Relaxed structures from a DFT study of atomic H adsorbed on Si-terminated C49-TiSi2(021) (axes a < c < b)

They can include metastable forms and reference structures, such as a clean host or a free molecule. Learned potentials proposed many of the starting structures, and made any amorphous part.

A slab (HSi60Ti30), relaxed in rev-vdW-DF2 with the first 50 atoms held:
91
Lattice="11.7086 0 0 -1.6479 11.592 0 0 0 22.5" pbc="T T F"
Si 1.822 2.099 6
Si 10.859 4.418 6
Si 8.188 6.736 6
Si 5.517 9.055 6
Si 2.845 11.373 6
Si 8.806 2.053 6.371
Si 6.135 4.371 6.371
Si 3.464 6.689 6.371
Si 0.793 9.008 6.371
Si 9.83 11.326 6.371
Ti 7.108 0.096 7.026
Ti 4.437 2.414 7.026
Ti 1.766 4.732 7.026
Ti -0.906 7.051 7.026
Ti 8.132 9.369 7.026
Ti 11.299 2.226 7.299
Ti 8.627 4.544 7.299
Ti 5.956 6.863 7.299
Ti 3.285 9.181 7.299
Ti 0.614 11.499 7.299
Si 9.6 0.269 7.954
Si 6.929 2.587 7.954
Si 4.258 4.906 7.954
Si 1.586 7.224 7.954
Si -1.085 9.543 7.954
Si 4.876 0.222 8.325
Si 2.205 2.541 8.325
Si -0.466 4.859 8.325
Si 8.571 7.177 8.325
Si 5.9 9.496 8.325
Si 0.732 0.844 9.162
Si 9.77 3.162 9.162
Si 7.098 5.481 9.162
Si 4.427 7.799 9.162
Si 1.756 10.117 9.162
Si 7.717 0.797 9.533
Si 5.045 3.115 9.533
Si 2.374 5.434 9.533
Si -0.297 7.752 9.533
Si 8.74 10.07 9.533
Ti 3.347 1.158 10.188
Ti 0.676 3.477 10.188
Ti 9.713 5.795 10.188
Ti 7.042 8.114 10.188
Ti 4.371 10.432 10.188
Ti 10.209 0.97 10.46
Ti 7.538 3.289 10.46
Ti 4.866 5.607 10.46
Ti 2.195 7.926 10.46
Ti -0.476 10.244 10.46
Si 5.838 1.348 11.125
Si 3.17 3.652 11.135
Si 0.498 5.971 11.135
Si 9.551 8.288 11.125
Si 6.872 10.616 11.119
Si 1.146 1.322 11.515
Si 10.185 3.639 11.515
Si 7.51 5.949 11.513
Si 4.81 8.241 11.492
Si 2.161 10.591 11.513
Si 8.712 1.946 12.325
Si 6.04 4.254 12.325
Si 3.355 6.563 12.328
Si 0.691 8.897 12.325
Si 9.737 11.218 12.325
Si 3.917 1.817 12.814
Si 1.249 4.137 12.81
Si 10.285 6.452 12.814
Si 7.65 8.769 12.78
Si 4.934 11.127 12.78
Ti 11.245 2.164 13.338
Ti 8.578 4.478 13.336
Ti 5.913 6.796 13.343
Ti 3.225 9.129 13.343
Ti 0.555 11.441 13.336
Ti 6.455 2.042 13.61
Ti 3.787 4.356 13.614
Ti 1.108 6.681 13.614
Ti 10.15 8.997 13.61
Ti 7.48 11.317 13.595
Si 5.742 9.314 14.194
Si 4.789 0.12 14.368
Si 2.115 2.441 14.368
Si -0.552 4.756 14.368
Si 8.482 7.077 14.368
Si 8.882 2.139 14.641
Si 6.215 4.458 14.642
Si 3.528 6.763 14.646
Si 0.868 9.099 14.642
Si 9.905 11.412 14.641
H 6.519 10.209 15.215

A slab (HSi60Ti30), relaxed in rev-vdW-DF2 with the first 50 atoms held:
91
Lattice="11.7086 0 0 -1.6479 11.592 0 0 0 22.5" pbc="T T F"
Si 1.822 2.099 6
Si 10.859 4.418 6
Si 8.188 6.736 6
Si 5.517 9.055 6
Si 2.845 11.373 6
Si 8.806 2.053 6.371
Si 6.135 4.371 6.371
Si 3.464 6.689 6.371
Si 0.793 9.008 6.371
Si 9.83 11.326 6.371
Ti 7.108 0.096 7.026
Ti 4.437 2.414 7.026
Ti 1.766 4.732 7.026
Ti -0.906 7.051 7.026
Ti 8.132 9.369 7.026
Ti 11.299 2.226 7.299
Ti 8.627 4.544 7.299
Ti 5.956 6.863 7.299
Ti 3.285 9.181 7.299
Ti 0.614 11.499 7.299
Si 9.6 0.269 7.954
Si 6.929 2.587 7.954
Si 4.258 4.906 7.954
Si 1.586 7.224 7.954
Si -1.085 9.543 7.954
Si 4.876 0.222 8.325
Si 2.205 2.541 8.325
Si -0.466 4.859 8.325
Si 8.571 7.177 8.325
Si 5.9 9.496 8.325
Si 0.732 0.844 9.162
Si 9.77 3.162 9.162
Si 7.098 5.481 9.162
Si 4.427 7.799 9.162
Si 1.756 10.117 9.162
Si 7.717 0.797 9.533
Si 5.045 3.115 9.533
Si 2.374 5.434 9.533
Si -0.297 7.752 9.533
Si 8.74 10.07 9.533
Ti 3.347 1.158 10.188
Ti 0.676 3.477 10.188
Ti 9.713 5.795 10.188
Ti 7.042 8.114 10.188
Ti 4.371 10.432 10.188
Ti 10.209 0.97 10.46
Ti 7.538 3.289 10.46
Ti 4.866 5.607 10.46
Ti 2.195 7.926 10.46
Ti -0.476 10.244 10.46
Si 5.846 1.331 11.13
Si 3.167 3.657 11.13
Si 0.5 5.972 11.135
Si 9.54 8.293 11.132
Si 6.865 10.61 11.135
Si 1.146 1.324 11.515
Si 10.187 3.635 11.512
Si 7.513 5.958 11.523
Si 4.836 8.279 11.512
Si 2.173 10.594 11.515
Si 8.709 1.944 12.328
Si 6.043 4.265 12.332
Si 3.37 6.577 12.328
Si 0.703 8.901 12.326
Si 9.737 11.223 12.326
Si 3.918 1.817 12.775
Si 1.256 4.139 12.817
Si 10.291 6.462 12.807
Si 7.621 8.78 12.807
Si 4.945 11.099 12.817
Ti 11.248 2.17 13.344
Ti 8.601 4.473 13.349
Ti 5.889 6.826 13.349
Ti 3.236 9.123 13.344
Ti 0.565 11.444 13.337
Ti 6.441 2.054 13.588
Ti 3.798 4.348 13.588
Ti 1.115 6.678 13.613
Ti 10.16 9.008 13.607
Ti 7.478 11.317 13.613
Si 4.78 0.137 14.355
Si 2.134 2.433 14.355
Si -0.551 4.764 14.362
Si 8.511 7.108 14.377
Si 5.818 9.399 14.363
Si 8.878 2.131 14.645
Si 3.531 6.771 14.645
Si 0.876 9.096 14.643
Si 9.906 11.421 14.643
Si 6.359 4.629 14.673
H 5.293 3.399 14.866
